Relaxed structures from a DFT study of interstitial H in amorphous InGaZnO4 of low density (4.75 g/cm³)

They can include metastable forms and reference structures, such as a clean host or a free molecule. Learned potentials proposed many of the starting structures, and made any amorphous part.

A periodic cell (Ga24HIn24O96Zn24, charge +1), relaxed in r2SCAN:
169
Lattice="13.8357 0 0 0 13.8357 0 0 0 13.8357" pbc="T T T"
O 8.568 8.594 0.117
O 5.326 11.471 0.202
O 6.981 5.294 0.268
O 13.281 10.254 0.257
In 2.885 7.376 0.422
O 11.774 7.909 0.59
Zn 1.384 10.557 0.553
O 3.064 9.56 0.672
O 10.216 11.299 0.699
O 0.858 7.512 0.773
Zn 8.695 4.627 0.918
Ga 8.639 10.3 0.97
O 9.787 6.141 1.262
In 11.52 9.83 1.321
O 8.758 2.831 1.549
Zn 8.017 13.421 1.641
Zn 5.792 5.574 1.67
O 13.302 5.405 1.795
O 4.183 6.748 1.865
Zn 8.528 7.556 1.911
O 7.588 11.434 1.949
Ga 5.765 11.807 1.948
Zn 11.596 6.275 1.952
O 6.067 13.613 2.152
O 9.573 9.264 2.433
O 1.23 10.868 2.536
Zn 0.642 6.721 2.595
O 7.101 6.657 2.736
O 4.753 4.405 3.021
O 8.786 0.429 3.221
Ga 8.448 2.284 3.218
O 12.067 10.461 3.237
O 4.589 11.257 3.204
Ga 3.85 5.946 3.499
Ga 13.796 10.004 3.536
Ga 2.798 11.005 3.48
O 6.652 2.315 3.581
Ga 5.942 0.622 3.742
O 11.224 6.779 3.806
O 0.148 8.186 3.775
O 2.117 6.278 4.056
O 4.391 1.366 4.346
In 10.284 10.092 4.257
Ga 5.084 3.18 4.367
Ga 6.602 7.013 4.44
O 3.078 9.395 4.355
O 6.463 8.815 4.641
O 9.192 3.119 4.751
Zn 9.666 6.937 4.753
Zn 4.872 9.871 4.772
O 2.36 12.312 4.767
Ga 8.603 13.317 4.782
Zn 12.658 7.143 4.921
O 8.859 11.508 4.909
O 4.921 6.441 4.965
O 6.805 13.586 5.2
Zn 3.262 0.119 5.252
O 8.068 6.112 5.318
In 1.728 8.237 5.371
O 0.336 10.215 5.389
O 9.25 8.749 5.498
O 1.697 1.312 5.563
O 3.607 3.794 5.581
O 13.344 13.106 5.638
O 12.482 2.226 5.654
Ga 8.073 4.284 5.662
O 9.998 0.187 5.773
Zn 10.491 2.09 5.788
O 6.303 3.868 5.763
Zn 1.858 5.364 5.758
In 7.568 10.07 5.814
Ga 0.963 11.909 5.852
Ga 13.811 1.027 6.038
O 0.322 6.733 6.149
O 11.219 10.665 6.2
O 5.758 10.989 6.171
In 11.392 12.667 6.337
Ga 2.478 2.669 6.506
Zn 13.056 3.839 6.515
O 11.693 8.013 6.515
Ga 5.903 12.747 6.648
In 4.968 5.161 6.749
Zn 12.813 9.68 6.727
O 1.096 3.93 6.909
O 4.308 13.568 6.906
O 11.711 5.068 6.981
O 2.505 8.834 7.234
O 3.024 5.827 7.35
O 8.691 4.388 7.459
In 10.042 8.93 7.497
H 8.763 6.379 7.57
O 1.097 11.723 7.649
O 10.519 2.424 7.79
In 12.782 6.797 7.84
O 5.645 6.968 7.762
O 13.796 1.138 7.943
O 8 9.664 7.899
O 3.04 1.979 8.09
Ga 10.508 4.227 8.111
O 7.059 12.803 8.105
Zn 11.943 1.387 8.208
O 8.926 7.108 8.2
In 3.705 7.61 8.337
O 11.739 13.272 8.309
O 13.464 8.99 8.433
Zn 1.414 9.925 8.419
O 5.349 3.923 8.528
In 3.598 13.767 8.833
In 7.36 3.664 8.883
In 1.743 5.043 8.858
In 6.987 8.007 8.91
In 0.208 13.132 8.904
O 10.786 10.103 9.096
Zn 7.902 11.182 9.067
O 13.643 5.481 9.203
Ga 4.02 2.922 9.321
O 3.825 11.644 9.251
O 11.533 7.42 9.544
Ga 7.713 13.768 9.522
O 7.471 1.75 9.679
O 10.711 4.785 9.819
O 2.514 6.781 9.895
O 4.965 8.576 9.878
Ga 12.225 9.15 9.857
In 11.073 12.048 9.866
O 9.05 12.569 9.939
O 1.926 13.447 10.033
Ga 4.898 10.46 10.072
O 13.199 11.716 10.133
O 4.601 1.397 10.18
O 2.84 3.966 10.243
O 7.728 5.071 10.322
In 9.409 6.414 10.271
O 1.817 9.656 10.303
O 6.658 10.713 10.463
O 7.997 7.957 10.708
In 12.445 5.961 10.862
In 2.332 11.613 10.983
Ga 6.163 1.502 11.129
Ga 1.733 7.976 11.065
O 6.671 13.575 11.134
Ga 4.904 7.638 11.602
O 12.389 9.459 11.623
Zn 3.262 5.158 11.699
O 5.11 5.838 11.652
O 0.217 7.181 11.829
O 4.24 10.991 11.779
O 11.345 12.522 11.901
O 10.539 6.392 12.011
In 6.924 4.687 12.193
O 3.196 8.034 12.248
Zn 7.651 9.066 12.248
In 13.096 11.348 12.243
In 6.346 11.902 12.255
O 6.57 2.611 12.456
O 12.644 4.661 12.501
Zn 10.759 4.441 12.615
O 1.266 11.656 12.733
O 5.73 8.808 12.762
O 9.066 3.791 12.852
O 8.111 10.998 12.881
In 9.621 12.493 12.927
Zn 13.242 8.406 13.197
O 2.32 5.442 13.303
Ga 4.386 9.99 13.374
Zn 10.104 7.403 13.539
Zn 8.314 2.108 13.566
O 8.496 0.175 13.709
In 0.287 5.562 13.692

A periodic cell (Ga24HIn24O96Zn24, charge +1), relaxed in HSE06:
169
Lattice="13.8357 0 0 0 13.8357 0 0 0 13.8357" pbc="T T T"
O 8.574 8.6 0.109
O 13.276 10.265 0.24
O 5.334 11.471 0.182
O 6.977 5.27 0.269
In 2.869 7.366 0.408
Zn 1.38 10.599 0.546
O 11.775 7.923 0.597
O 3.041 9.55 0.617
O 10.217 11.29 0.71
O 0.857 7.474 0.77
Zn 8.7 4.621 0.911
Ga 8.643 10.293 0.975
O 9.785 6.142 1.263
In 11.528 9.835 1.316
O 8.776 2.833 1.567
Zn 5.78 5.578 1.665
Zn 8.02 13.412 1.654
O 13.296 5.393 1.799
O 4.153 6.735 1.853
Zn 8.513 7.552 1.89
O 7.575 11.425 1.93
Ga 5.758 11.809 1.931
Zn 11.586 6.263 1.978
O 6.067 13.606 2.16
O 9.569 9.269 2.437
O 1.226 10.868 2.538
Zn 0.647 6.711 2.599
O 7.075 6.683 2.727
O 4.738 4.399 3.019
O 8.779 0.43 3.234
Ga 8.45 2.285 3.227
O 12.062 10.436 3.232
O 4.572 11.237 3.166
Ga 3.845 5.94 3.497
Ga 13.794 10.003 3.537
Ga 2.787 11.018 3.489
O 6.654 2.32 3.578
Ga 5.95 0.631 3.739
O 11.231 6.734 3.838
O 0.152 8.188 3.78
O 2.122 6.282 4.068
In 10.271 10.112 4.247
O 4.397 1.366 4.338
Ga 5.078 3.181 4.364
Ga 6.6 7.007 4.439
O 3.067 9.418 4.374
O 6.459 8.803 4.674
Zn 4.88 9.88 4.75
O 9.185 3.116 4.761
Zn 9.678 6.947 4.785
O 2.346 12.326 4.764
Ga 8.602 13.319 4.792
Zn 12.661 7.158 4.934
O 8.841 11.506 4.897
O 4.926 6.424 4.959
O 6.808 13.602 5.204
Zn 3.252 0.137 5.255
O 8.07 6.102 5.297
In 1.725 8.25 5.37
O 0.326 10.225 5.384
O 9.261 8.768 5.5
O 1.692 1.325 5.583
O 12.494 2.234 5.634
O 3.612 3.788 5.59
O 13.341 13.115 5.639
Ga 8.071 4.283 5.67
O 10.008 0.176 5.769
Zn 10.505 2.085 5.78
O 6.302 3.875 5.756
Zn 1.863 5.375 5.776
In 7.566 10.069 5.81
Ga 0.954 11.914 5.85
Ga 13.805 1.034 6.042
O 5.774 11.01 6.144
O 0.332 6.758 6.164
O 11.216 10.683 6.178
In 11.402 12.671 6.339
Ga 2.472 2.683 6.521
Zn 13.056 3.842 6.507
O 11.688 8.018 6.536
Ga 5.898 12.759 6.642
In 4.972 5.152 6.748
Zn 12.801 9.691 6.731
O 1.097 3.941 6.921
O 4.299 13.562 6.912
O 11.725 5.078 6.999
O 2.514 8.829 7.227
O 3.043 5.812 7.361
O 8.687 4.39 7.47
In 10.035 8.935 7.494
H 8.773 6.373 7.599
O 1.076 11.721 7.644
O 10.545 2.443 7.779
In 12.791 6.805 7.847
O 5.649 6.961 7.773
O 13.771 1.121 7.945
O 7.991 9.657 7.89
O 3.051 1.984 8.094
Ga 10.513 4.237 8.111
O 7.036 12.818 8.108
O 8.932 7.11 8.214
Zn 11.915 1.358 8.251
In 3.714 7.608 8.316
O 11.715 13.257 8.306
O 13.464 9.001 8.431
Zn 1.423 9.92 8.421
O 5.368 3.913 8.524
In 3.608 13.772 8.838
In 7.367 3.667 8.898
In 1.752 5.065 8.873
In 6.99 8.005 8.905
In 0.219 13.134 8.903
Zn 7.873 11.191 9.05
O 10.795 10.1 9.079
O 13.656 5.495 9.206
Ga 4.031 2.927 9.318
O 3.834 11.657 9.269
Ga 7.717 13.772 9.516
O 11.555 7.415 9.553
O 7.472 1.751 9.678
O 10.707 4.792 9.819
O 2.486 6.829 9.84
Ga 12.225 9.146 9.85
O 4.964 8.569 9.874
In 11.065 12.04 9.863
O 9.054 12.57 9.885
O 1.936 13.443 10.02
Ga 4.885 10.45 10.081
O 13.182 11.765 10.139
O 4.609 1.4 10.178
O 2.861 3.985 10.237
O 7.741 5.047 10.349
In 9.405 6.405 10.284
O 1.813 9.682 10.319
O 6.644 10.715 10.458
O 7.991 7.945 10.698
In 12.463 5.97 10.861
Ga 1.73 7.985 11.049
In 2.338 11.63 10.994
Ga 6.169 1.493 11.128
O 6.689 13.573 11.14
Ga 4.893 7.618 11.591
O 12.398 9.481 11.604
O 5.112 5.819 11.667
Zn 3.283 5.096 11.759
O 0.219 7.197 11.82
O 4.233 10.987 11.78
O 11.323 12.503 11.899
O 10.546 6.386 12.005
In 6.921 4.663 12.205
O 3.185 7.972 12.234
Zn 7.645 9.058 12.248
In 13.094 11.36 12.23
In 6.356 11.895 12.241
O 6.571 2.601 12.452
O 12.665 4.664 12.484
Zn 10.773 4.427 12.579
O 5.715 8.798 12.745
O 1.251 11.698 12.723
O 9.084 3.775 12.859
O 8.118 11.008 12.871
In 9.633 12.486 12.956
Zn 13.237 8.41 13.19
O 2.304 5.403 13.329
Ga 4.394 9.989 13.369
Zn 10.12 7.392 13.545
Zn 8.344 2.1 13.582
O 8.533 0.169 13.73
In 0.284 5.532 13.711

A periodic cell (Ga24HIn24O96Zn24, charge -1), relaxed in r2SCAN:
169
Lattice="13.8357 0 0 0 13.8357 0 0 0 13.8357" pbc="T T T"
O 5.115 11.498 0.044
O 8.532 8.608 0.072
O 13.249 10.244 0.236
O 7.024 5.217 0.345
In 2.812 7.254 0.414
Zn 1.355 10.535 0.541
O 10.111 11.264 0.52
O 11.727 7.924 0.573
O 2.969 9.417 0.566
O 0.789 7.444 0.778
Ga 8.544 10.313 0.879
Zn 8.746 4.61 0.991
O 9.75 6.188 1.279
In 11.434 9.864 1.255
O 8.857 2.819 1.616
Zn 8.018 13.37 1.613
Zn 5.78 5.581 1.661
O 13.212 5.38 1.845
O 4.144 6.689 1.849
Ga 5.667 11.847 1.779
Zn 8.484 7.61 1.892
O 7.47 11.414 1.86
Zn 11.549 6.344 1.971
O 6.035 13.623 2.105
O 9.523 9.319 2.405
O 1.21 10.868 2.52
Zn 0.603 6.673 2.615
O 7.023 6.752 2.687
O 4.74 4.343 3.022
O 4.544 11.241 3.069
O 8.738 0.373 3.229
O 12.038 10.45 3.172
Ga 8.46 2.239 3.25
Ga 3.826 5.88 3.48
Ga 13.757 9.995 3.506
Ga 2.777 11.011 3.468
O 6.65 2.28 3.56
Ga 5.953 0.581 3.73
O 11.197 6.845 3.825
O 0.14 8.177 3.76
O 2.094 6.23 4.037
O 3.088 9.392 4.306
In 10.27 10.066 4.256
O 4.418 1.302 4.41
Ga 5.093 3.137 4.386
Ga 6.579 7.018 4.419
O 6.458 8.817 4.657
Zn 4.89 9.9 4.694
O 9.204 3.071 4.774
Zn 9.649 6.928 4.813
O 2.403 12.299 4.795
Ga 8.593 13.29 4.81
O 4.901 6.419 4.915
Zn 12.646 7.146 4.94
O 8.825 11.483 4.9
O 8.039 6.051 5.205
O 6.803 13.612 5.242
In 1.722 8.245 5.335
Zn 3.317 0.079 5.403
O 0.325 10.205 5.352
O 9.254 8.738 5.53
O 3.629 3.759 5.603
O 1.777 1.291 5.695
O 12.534 2.196 5.715
Ga 8.082 4.262 5.669
O 13.416 13.109 5.672
O 10.003 0.187 5.766
O 6.31 3.829 5.76
Zn 1.875 5.355 5.771
Zn 10.51 2.091 5.854
In 7.562 10.045 5.86
Ga 0.998 11.86 5.865
Ga 0.041 1.019 6.117
O 0.333 6.718 6.137
O 11.277 10.711 6.082
O 5.756 11.04 6.093
In 11.432 12.689 6.301
O 11.695 8.005 6.529
Ga 2.536 2.678 6.617
Zn 13.077 3.826 6.591
In 5.006 5.176 6.717
Zn 12.765 9.688 6.729
Ga 5.911 12.756 6.692
O 1.128 3.923 6.943
O 11.716 5.068 6.961
O 4.303 13.51 7.101
O 2.526 8.862 7.153
O 3.071 5.824 7.327
O 8.715 4.242 7.43
O 5.684 7.014 7.606
In 9.97 8.721 7.593
O 1.155 11.639 7.652
O 10.611 2.439 7.831
In 12.813 6.786 7.839
O 7.964 9.633 7.908
O 0.018 1.094 8.017
Ga 10.5 4.266 8.112
O 7.099 12.788 8.127
O 3.136 2.071 8.231
Zn 12.004 1.374 8.261
O 8.956 7.068 8.332
In 3.78 7.665 8.255
O 11.742 13.258 8.287
O 13.486 8.984 8.396
O 5.397 4.019 8.542
Zn 1.438 9.825 8.455
H 4.151 10.256 8.536
In 7.394 3.67 8.887
In 1.758 5.141 8.858
In 7.056 7.851 8.919
In 0.248 13.039 8.89
O 10.828 10.066 9.024
In 3.74 0.088 9.088
Zn 7.841 11.122 9.091
O 13.612 5.369 9.165
Ga 4.085 3.105 9.436
O 11.622 7.407 9.549
Ga 7.762 13.751 9.543
O 2.249 7.054 9.573
O 7.513 1.739 9.659
O 10.736 4.762 9.838
Ga 12.265 9.15 9.834
In 11.07 12 9.819
Ga 4.828 10.257 9.936
O 5.065 8.237 9.956
O 9.041 12.483 9.982
O 1.951 13.333 9.999
O 13.167 11.677 10.115
O 2.867 4.153 10.304
In 9.415 6.412 10.273
O 4.46 12.366 10.327
O 4.677 1.625 10.365
O 7.779 4.988 10.383
O 1.727 9.754 10.385
O 6.589 10.526 10.42
In 12.472 5.932 10.844
O 7.899 7.828 10.843
Ga 1.722 8.006 11.032
Ga 6.302 1.525 11.195
In 2.467 11.648 11.155
O 6.915 13.632 11.252
O 12.394 9.443 11.606
Ga 4.971 7.441 11.651
O 4.097 10.375 11.689
O 5.137 5.623 11.796
O 0.228 7.154 11.828
O 11.271 12.462 11.864
Zn 3.262 5.085 11.958
O 10.573 6.385 12.01
In 6.012 11.907 11.958
O 3.151 7.549 12.164
Zn 7.525 9.1 12.216
In 13.075 11.344 12.222
In 7.006 4.628 12.263
O 12.66 4.602 12.474
O 6.684 2.563 12.576
Zn 10.775 4.437 12.581
In 9.422 12.439 12.718
O 7.838 11.04 12.821
O 1.239 11.733 12.795
O 9.118 3.78 12.918
O 5.701 8.551 12.948
Zn 13.206 8.377 13.177
Ga 4.418 9.813 13.415
O 2.238 5.221 13.522
Zn 10.052 7.404 13.508
Zn 8.408 2.08 13.638
In 0.206 5.502 13.743
O 8.646 0.182 13.771

A periodic cell (Ga24HIn24O96Zn24, charge -1), relaxed in HSE06:
169
Lattice="13.8357 0 0 0 13.8357 0 0 0 13.8357" pbc="T T T"
O 5.125 11.493 0.02
O 8.542 8.611 0.076
O 13.244 10.253 0.219
O 7.023 5.202 0.341
In 2.803 7.247 0.4
O 2.958 9.412 0.539
Zn 1.354 10.56 0.539
O 11.732 7.933 0.58
O 10.115 11.254 0.557
O 0.795 7.401 0.779
Ga 8.554 10.297 0.907
Zn 8.754 4.599 0.972
O 9.754 6.182 1.278
In 11.447 9.861 1.257
O 8.861 2.816 1.626
Zn 8.01 13.365 1.628
Zn 5.774 5.573 1.66
O 4.117 6.664 1.837
O 7.456 11.406 1.842
Ga 5.657 11.845 1.762
O 13.215 5.362 1.852
Zn 8.472 7.59 1.875
Zn 11.544 6.32 1.998
O 6.025 13.612 2.112
O 9.519 9.316 2.418
O 1.206 10.866 2.525
Zn 0.614 6.66 2.622
O 7.003 6.76 2.686
O 4.727 4.334 3.026
O 4.529 11.222 3.038
O 8.727 0.375 3.24
O 12.036 10.42 3.169
Ga 8.456 2.241 3.256
Ga 3.824 5.874 3.481
Ga 13.758 9.989 3.51
Ga 2.769 11.019 3.475
O 6.648 2.28 3.563
Ga 5.95 0.587 3.728
O 0.147 8.175 3.767
O 11.203 6.785 3.857
O 2.101 6.229 4.052
O 3.079 9.411 4.326
In 10.258 10.088 4.252
O 4.418 1.302 4.407
Ga 5.086 3.137 4.391
Ga 6.581 7.005 4.421
O 6.458 8.801 4.682
Zn 4.9 9.9 4.672
O 9.194 3.073 4.779
O 2.386 12.311 4.787
Ga 8.586 13.291 4.817
O 4.907 6.402 4.913
Zn 9.662 6.94 4.853
O 8.809 11.483 4.897
Zn 12.649 7.162 4.951
O 8.045 6.044 5.196
O 6.796 13.614 5.238
In 1.721 8.256 5.342
O 0.32 10.21 5.348
Zn 3.302 0.094 5.408
O 9.268 8.758 5.54
O 3.632 3.755 5.619
O 1.766 1.305 5.706
O 12.541 2.21 5.683
Ga 8.08 4.263 5.68
O 13.405 13.123 5.66
O 10.005 0.182 5.758
Zn 10.521 2.091 5.839
O 6.308 3.839 5.757
Zn 1.878 5.365 5.791
In 7.56 10.04 5.859
Ga 0.979 11.871 5.852
O 11.287 10.738 6.047
Ga 0.029 1.028 6.11
O 5.768 11.046 6.075
O 0.341 6.741 6.151
In 11.434 12.7 6.298
O 11.688 8.012 6.547
Ga 2.526 2.688 6.628
Zn 13.072 3.827 6.58
In 5.006 5.17 6.722
Zn 12.75 9.701 6.733
Ga 5.901 12.757 6.684
O 1.125 3.932 6.955
O 11.729 5.079 6.988
O 4.294 13.499 7.106
O 2.535 8.842 7.159
O 3.081 5.812 7.347
O 8.713 4.239 7.444
O 5.685 6.996 7.63
In 9.963 8.722 7.604
O 1.123 11.645 7.637
O 10.64 2.459 7.813
In 12.819 6.797 7.842
O 7.956 9.629 7.9
O 13.823 1.08 8.009
Ga 10.505 4.272 8.12
O 7.069 12.805 8.125
O 3.146 2.061 8.225
Zn 11.97 1.338 8.299
O 8.958 7.081 8.349
In 3.789 7.657 8.257
O 11.711 13.245 8.28
O 13.485 8.998 8.394
Zn 1.444 9.831 8.444
O 5.41 4.007 8.54
H 4.141 10.264 8.547
In 7.398 3.676 8.902
In 1.766 5.156 8.874
In 7.058 7.855 8.919
In 0.268 13.051 8.887
O 10.843 10.071 9.004
In 3.761 0.08 9.095
Zn 7.816 11.135 9.07
O 13.633 5.41 9.178
Ga 4.09 3.095 9.42
O 11.636 7.408 9.55
Ga 7.771 13.759 9.526
O 2.279 7.056 9.585
O 7.521 1.745 9.655
O 10.734 4.766 9.848
Ga 12.264 9.148 9.825
In 11.064 11.998 9.821
O 9.049 12.49 9.904
O 5.071 8.233 9.956
Ga 4.821 10.247 9.951
O 1.972 13.321 9.98
O 13.156 11.755 10.133
O 2.874 4.142 10.289
In 9.407 6.406 10.279
O 4.69 1.622 10.352
O 7.785 4.972 10.408
O 1.732 9.77 10.379
O 6.579 10.536 10.415
O 4.459 12.377 10.359
In 12.492 5.959 10.849
O 7.907 7.835 10.829
Ga 1.733 8.022 11.026
Ga 6.311 1.515 11.186
In 2.471 11.656 11.16
O 6.928 13.629 11.236
Ga 4.962 7.435 11.649
O 12.396 9.477 11.585
O 4.077 10.366 11.683
O 5.136 5.619 11.807
O 0.229 7.196 11.813
In 6.035 11.909 11.948
O 11.247 12.443 11.868
Zn 3.27 5.047 11.96
O 10.577 6.388 11.998
O 3.15 7.551 12.167
Zn 7.529 9.092 12.223
In 13.076 11.36 12.214
In 6.993 4.608 12.272
Zn 10.78 4.424 12.513
O 12.678 4.621 12.459
O 6.687 2.552 12.566
O 7.857 11.048 12.807
O 1.232 11.754 12.784
In 9.441 12.427 12.773
O 9.135 3.763 12.917
O 5.695 8.552 12.934
Zn 13.199 8.385 13.166
Ga 4.412 9.811 13.4
O 2.226 5.207 13.508
Zn 10.071 7.39 13.518
Zn 8.425 2.072 13.644
O 8.657 0.172 13.787
In 0.209 5.466 13.767

A periodic cell (Ga24HIn24O96Zn24, charge +1), relaxed in r2SCAN:
169
Lattice="13.8357 0 0 0 13.8357 0 0 0 13.8357" pbc="T T T"
O 8.605 8.568 0.15
O 5.314 11.453 0.198
O 6.969 5.233 0.276
O 13.283 10.248 0.287
In 2.915 7.344 0.371
O 11.808 7.88 0.586
O 3.032 9.536 0.645
Zn 1.381 10.552 0.552
O 10.252 11.259 0.675
O 0.886 7.506 0.762
Zn 8.692 4.609 0.914
Ga 8.668 10.281 0.983
O 9.809 6.112 1.265
In 11.537 9.787 1.348
O 8.788 2.812 1.556
Zn 5.792 5.568 1.671
Zn 8.053 13.417 1.652
O 13.323 5.403 1.81
O 4.185 6.735 1.851
Zn 8.564 7.534 1.942
O 7.61 11.429 1.931
Ga 5.786 11.804 1.929
Zn 11.611 6.251 1.978
O 6.099 13.608 2.141
O 9.596 9.256 2.456
O 1.241 10.893 2.523
Zn 0.675 6.729 2.585
O 7.099 6.659 2.713
O 4.762 4.395 3.025
O 8.808 0.422 3.241
Ga 8.472 2.281 3.231
O 4.608 11.26 3.183
O 12.084 10.448 3.251
Ga 3.863 5.941 3.49
Ga 13.824 10.013 3.526
Ga 2.817 11.018 3.455
O 6.67 2.311 3.574
Ga 5.96 0.618 3.728
O 11.231 6.789 3.823
O 0.174 8.195 3.763
O 2.135 6.277 4.048
O 4.407 1.36 4.332
O 3.092 9.397 4.31
In 10.302 10.095 4.281
Ga 5.099 3.169 4.365
Ga 6.615 7.002 4.426
O 6.481 8.807 4.613
Zn 4.885 9.856 4.738
O 2.376 12.327 4.735
O 9.204 3.118 4.765
Zn 9.696 6.93 4.822
Ga 8.605 13.319 4.805
Zn 12.681 7.175 4.908
O 8.861 11.508 4.911
O 4.934 6.434 4.959
Zn 3.268 0.13 5.238
O 6.803 13.589 5.203
O 8.073 6.102 5.278
In 1.778 8.235 5.355
O 0.377 10.225 5.373
O 1.696 1.316 5.54
O 9.272 8.751 5.531
O 3.606 3.775 5.579
O 12.479 2.211 5.687
Ga 8.084 4.298 5.671
Zn 1.886 5.342 5.74
O 13.353 13.103 5.66
O 9.972 0.201 5.833
O 6.317 3.841 5.773
In 7.568 10.061 5.8
Ga 0.99 11.921 5.829
Zn 10.477 2.107 5.851
Ga 13.824 1.025 6.054
O 0.368 6.744 6.119
O 5.753 10.982 6.134
O 11.237 10.699 6.192
In 11.395 12.697 6.357
Ga 2.473 2.658 6.509
Zn 13.03 3.845 6.521
O 11.725 8.036 6.536
Ga 5.88 12.732 6.626
In 4.977 5.139 6.74
Zn 12.826 9.708 6.686
O 1.086 3.926 6.902
O 4.288 13.551 6.904
O 11.725 5.119 6.978
O 2.64 8.815 7.191
O 3.035 5.809 7.338
O 8.672 4.316 7.465
In 10.034 8.929 7.538
O 1.199 11.749 7.623
O 10.591 2.498 7.835
In 12.882 6.825 7.797
O 5.713 6.891 7.788
O 7.967 9.658 7.875
O 13.832 1.097 7.959
O 2.989 1.928 8.093
Ga 10.478 4.324 8.105
O 7.025 12.772 8.093
Zn 12.002 1.44 8.235
In 3.772 7.559 8.344
O 13.616 9.056 8.335
O 11.756 13.301 8.345
Zn 1.598 9.944 8.359
O 5.281 3.847 8.493
O 9.189 7.343 8.701
In 7.286 3.533 8.773
In 1.735 5.026 8.837
In 3.537 13.713 8.82
In 7.113 7.922 8.901
In 0.176 13.05 8.88
Zn 7.833 11.159 9.038
O 10.897 10.125 9.069
O 13.637 5.5 9.202
O 3.8 11.587 9.244
Ga 3.965 2.869 9.331
H 10.847 7.572 9.462
Ga 7.652 13.716 9.532
O 11.82 7.59 9.581
O 7.41 1.682 9.685
O 10.713 4.904 9.807
Ga 12.546 9.498 9.804
In 11.007 12.065 9.849
O 2.519 6.742 9.87
O 4.978 8.544 9.857
O 8.996 12.527 9.95
O 1.868 13.378 10.04
Ga 4.89 10.405 10.063
O 13.149 11.534 10.06
O 4.55 1.347 10.195
O 2.792 3.933 10.237
O 1.792 9.626 10.297
O 7.612 4.765 10.362
In 9.108 6.17 10.472
O 6.652 10.66 10.466
In 12.433 5.958 10.874
O 7.468 7.606 10.969
In 2.333 11.565 11
Ga 6.114 1.439 11.149
Ga 1.791 7.94 11.07
O 6.621 13.513 11.139
Ga 5.095 7.591 11.579
O 12.491 9.449 11.62
Zn 3.214 5.178 11.661
O 5.069 5.768 11.679
O 0.257 7.141 11.832
O 4.237 10.949 11.772
O 11.356 12.529 11.871
O 10.502 6.42 11.977
In 6.766 4.566 12.236
O 3.29 7.97 12.204
Zn 7.623 8.99 12.334
In 13.074 11.347 12.284
In 6.35 11.834 12.257
O 6.545 2.492 12.517
O 12.62 4.683 12.528
Zn 10.764 4.438 12.682
O 1.241 11.669 12.732
O 5.723 8.786 12.85
O 9.076 3.778 12.855
O 8.13 10.946 12.874
In 9.63 12.455 12.922
Zn 13.287 8.397 13.193
O 2.315 5.405 13.302
Ga 4.373 9.957 13.375
Zn 8.339 2.083 13.576
Zn 10.138 7.383 13.555
O 8.543 0.151 13.716
In 0.295 5.564 13.701
